Relaxed structures: R-3m RbLuO2(0001) on I41/amd YPO4(110)

6 cells of RbLuO2(0001) on 2 of YPO4(110), with [1-100] along [001]; the film is strained by +3.3% and −3.9% in the plane and +0.2% along its normal. The learned potential PET-MAD placed the film on the substrate, for up to three pairs of terminations. DFT then relaxed up to 6 Å on each side of the interface, with the rest of the substrate held and the rest of the film rigid, and the same atoms of each slab alone.

The interface (18 Lu, 100 O, 16 P, 18 Rb and 16 Y atoms), relaxed in r2SCAN+rVV10:
168
Lattice="3.1755 5.1166 0 -8.2444 5.1166 0 0 0 53.76" pbc="T T F"
O -1.206 1.251 6.54
O -1.315 3.856 6.53
O -3.741 6.368 6.54
O -3.85 8.972 6.53
P -1.267 2.556 7.333
P -3.801 7.673 7.333
Y -5.393 5.115 7.537
Y 0.317 5.115 7.537
O -2.545 2.28 8.224
O 0.002 2.838 8.236
O -5.079 7.397 8.224
O -2.533 7.955 8.236
O -7.004 5.463 9.047
O -1.294 5.463 9.047
O -3.781 4.772 9.052
O 1.929 4.772 9.052
P -0.001 0.001 9.893
Y -4.122 2.558 9.864
Y 1.588 2.558 9.864
P -2.536 5.117 9.893
O -0.208 1.264 10.742
O -2.325 3.852 10.738
O -2.742 6.381 10.742
O -4.86 8.969 10.738
O -5.175 3.855 11.46
O 0.535 3.855 11.46
O -5.603 6.378 11.459
O 0.107 6.378 11.459
Y -1.267 2.558 12.316
P -5.389 5.117 12.316
P 0.321 5.117 12.316
Y -3.802 7.675 12.316
O -6.617 4.753 13.167
O -0.907 4.753 13.167
O -4.162 5.481 13.167
O 1.548 5.481 13.167
O 0.36 2.194 13.89
O -2.895 2.922 13.89
O -2.174 7.311 13.89
O -5.429 8.039 13.89
Y 0 0 14.741
P -4.122 2.558 14.741
P 1.588 2.558 14.741
Y -2.534 5.117 14.741
O -4.341 3.82 15.592
O 1.369 3.82 15.592
O -6.438 6.413 15.592
O -0.728 6.413 15.592
O -1.049 1.297 16.316
O -1.486 3.82 16.316
O -3.583 6.413 16.316
O -4.02 8.936 16.316
P -1.267 2.558 17.167
Y -5.389 5.117 17.167
Y 0.321 5.117 17.167
P -3.802 7.675 17.167
O -2.495 2.194 18.018
O -0.04 2.922 18.018
O -5.029 7.311 18.018
O -2.574 8.039 18.018
O -3.762 4.753 18.742
O 1.948 4.753 18.742
O -7.017 5.481 18.742
O -1.307 5.481 18.742
P 0 0 19.593
Y -4.122 2.558 19.593
Y 1.588 2.558 19.593
P -2.534 5.117 19.593
O -0.215 1.264 20.449
O -2.317 3.854 20.45
O -2.75 6.381 20.447
O -4.852 8.969 20.446
O -5.181 3.855 21.171
O 0.539 3.851 21.184
O -5.601 6.386 21.174
O 0.118 6.381 21.18
P -5.392 5.12 22.02
P 0.33 5.118 22.031
Y -3.802 7.678 22.043
Y -1.26 2.559 22.051
O -6.635 4.772 22.865
O -0.915 4.77 22.875
O -4.149 5.468 22.866
O 1.572 5.467 22.879
O 0.321 2.283 23.695
O -2.847 2.841 23.677
O -2.21 7.381 23.66
O -5.383 7.982 23.664
Y -8.226 5.127 24.416
Y -2.54 5.118 24.393
P -6.639 7.68 24.566
P -0.947 7.673 24.557
O 1.553 3.847 25.404
O -4.194 3.856 25.365
O -6.551 6.376 25.36
O -0.892 6.385 25.387
Rb -4.413 2.801 28.244
Rb 0.149 4.242 28.239
Rb -5.165 7.355 28.251
O 2.193 4.173 30.084
O -3.254 7.62 30.149
O -0.723 2.571 30.155
O -3.508 4.197 30.231
O -6.196 5.954 30.183
O -0.544 5.954 30.151
Lu -1.581 4.249 31.245
Lu 1.412 5.981 31.162
Lu -4.094 9.383 31.163
Lu 1.173 2.539 31.272
Lu -4.308 5.938 31.265
Lu -1.366 7.638 31.358
O 0.115 0.831 32.326
O -2.607 2.526 32.383
O -5.4 4.252 32.391
O 0.345 4.27 32.36
O -2.409 5.955 32.412
O -5.148 7.679 32.365
Rb -0.7 2.58 34.473
Rb -3.448 4.285 34.473
Rb 2.262 4.285 34.473
Rb -6.196 5.991 34.473
Rb -0.486 5.991 34.473
Rb -3.234 7.697 34.473
O 1.194 2.567 36.586
O -1.554 4.272 36.586
O -4.302 5.978 36.586
O 1.408 5.978 36.586
O -1.34 7.683 36.586
O -4.088 9.389 36.586
Lu 0.145 0.874 37.702
Lu -2.604 2.579 37.702
Lu -5.352 4.285 37.702
Lu 0.358 4.285 37.702
Lu -2.39 5.99 37.702
Lu -5.138 7.696 37.702
O -0.693 2.591 38.818
O -3.441 4.297 38.818
O 2.269 4.297 38.818
O -6.189 6.002 38.818
O -0.479 6.002 38.818
O -3.227 7.708 38.818
Rb 1.204 2.58 40.931
Rb -1.545 4.285 40.931
Rb -4.293 5.991 40.931
Rb 1.417 5.991 40.931
Rb -1.331 7.697 40.931
Rb -4.079 9.402 40.931
O 0.174 0.927 43.019
O -2.574 2.632 43.019
O -5.322 4.338 43.019
O 0.366 4.302 42.978
O -2.382 6.008 42.978
O -5.13 7.713 42.978
Lu 2.291 4.335 44.097
Lu -0.458 6.041 44.097
Lu -3.206 7.746 44.097
Lu -0.692 2.597 44.228
Lu -3.44 4.303 44.228
Lu -6.189 6.008 44.228
O 1.426 6.01 45.224
O -1.322 7.715 45.224
O -4.07 9.421 45.224
O 1.272 2.694 45.293
O -1.476 4.399 45.293
O -4.224 6.105 45.293
Rb 0.464 4.455 47.169
Rb -2.284 6.161 47.169
Rb -5.032 7.866 47.169

The strained slab of R-3m RbLuO2(0001) alone (18 Lu, 36 O and 18 Rb atoms), relaxed in r2SCAN+rVV10:
72
Lattice="3.1755 5.1166 0 -8.2444 5.1166 0 0 0 33.6" pbc="T T F"
Rb -4.354 2.808 7.412
Rb 0.136 4.21 7.429
Rb -5.091 7.452 7.429
O 2.212 4.189 9.215
O -0.709 2.585 9.294
O -6.174 5.976 9.294
O -0.525 5.971 9.271
O -3.221 7.644 9.271
O -3.488 4.205 9.359
Lu 1.43 5.991 10.302
Lu -4.072 9.405 10.302
Lu 1.194 2.55 10.414
Lu -1.569 4.257 10.393
Lu -4.294 5.948 10.393
Lu -1.35 7.651 10.505
O 0.136 0.845 11.459
O -2.591 2.54 11.522
O -5.379 4.271 11.522
O 0.362 4.288 11.493
O -2.393 5.969 11.544
O -5.123 7.692 11.493
Rb -0.681 2.596 13.613
Rb -3.429 4.301 13.613
Rb 2.281 4.301 13.613
Rb -6.177 6.007 13.613
Rb -0.467 6.007 13.613
Rb -3.215 7.712 13.613
O 1.214 2.583 15.726
O -1.534 4.288 15.726
O -4.283 5.994 15.726
O 1.427 5.994 15.726
O -1.321 7.699 15.726
O -4.069 9.405 15.726
Lu 0.164 0.89 16.842
Lu -2.585 2.595 16.842
Lu -5.333 4.301 16.842
Lu 0.377 4.301 16.842
Lu -2.371 6.006 16.842
Lu -5.119 7.712 16.842
O -0.673 2.607 17.958
O -3.422 4.313 17.958
O 2.288 4.313 17.958
O -6.17 6.018 17.958
O -0.46 6.018 17.958
O -3.208 7.724 17.958
Rb 1.223 2.596 20.071
Rb -1.525 4.301 20.071
Rb -4.274 6.007 20.071
Rb 1.436 6.007 20.071
Rb -1.312 7.712 20.071
Rb -4.06 9.418 20.071
O 0.385 4.318 22.117
O -2.363 6.024 22.117
O -5.111 7.729 22.117
O 0.194 0.942 22.159
O -2.555 2.648 22.159
O -5.303 4.353 22.159
Lu 2.31 4.351 23.237
Lu -0.438 6.056 23.237
Lu -3.187 7.762 23.237
Lu -0.673 2.613 23.368
Lu -3.421 4.318 23.368
Lu -6.169 6.024 23.368
O 1.291 2.71 24.433
O -1.457 4.415 24.433
O 1.445 6.025 24.364
O -4.205 6.121 24.433
O -1.303 7.731 24.364
O -4.051 9.436 24.364
Rb 0.483 4.471 26.309
Rb -2.265 6.176 26.309
Rb -5.013 7.882 26.309
